Relaxed crystal structures

Au3Tl2Te2 (I213), relaxed in r2SCAN+rVV10:
{"group": "I2_13", "cell": {"a": 9.191}, "sites": [["Au", "12b", 0.2976, 0, 0.25], ["Tl", "8a", 0.0222, 0.0222, 0.0222], ["Te", "8a", 0.2832, 0.2832, 0.2832]]}

Pd3Bi2Te2 (C2/m), relaxed in r2SCAN+rVV10:
{"group": "C2/m", "cell": {"a": 11.815, "b": 8.745, "c": 8.701, "beta": 132.93}, "sites": [["Pd", "4e", 0.25, 0.25, 0], ["Pd", "4g", 0, 0.2101, 0], ["Pd", "4i", 0.2183, 0, 0.6878], ["Bi", "4i", 0.017, 0, 0.7654], ["Bi", "4i", 0.4665, 0, 0.1576], ["Te", "8j", 0.204, 0.2988, 0.6636]]}

Pt3Pb2Te2 (Pmmn), relaxed in r2SCAN+rVV10:
{"group": "Pmmn", "origin": 2, "cell": {"a": 5.931, "b": 8.595, "c": 6.688}, "sites": [["Pt", "2a", 0.25, 0.25, 0.18], ["Pt", "4c", 0, 0, 0], ["Pb", "2a", 0.25, 0.25, 0.7524], ["Pb", "2b", 0.25, 0.75, 0.7902], ["Te", "4e", 0.25, 0.5344, 0.3225]]}

Pd3Pb2Te2 (Pmmn), relaxed in r2SCAN+rVV10:
{"group": "Pmmn", "origin": 2, "cell": {"a": 5.957, "b": 8.604, "c": 6.451}, "sites": [["Pd", "2a", 0.25, 0.25, 0.2035], ["Pd", "4c", 0, 0, 0], ["Pb", "2a", 0.25, 0.25, 0.7475], ["Pb", "2b", 0.25, 0.75, 0.8041], ["Te", "4e", 0.25, 0.5415, 0.3284]]}
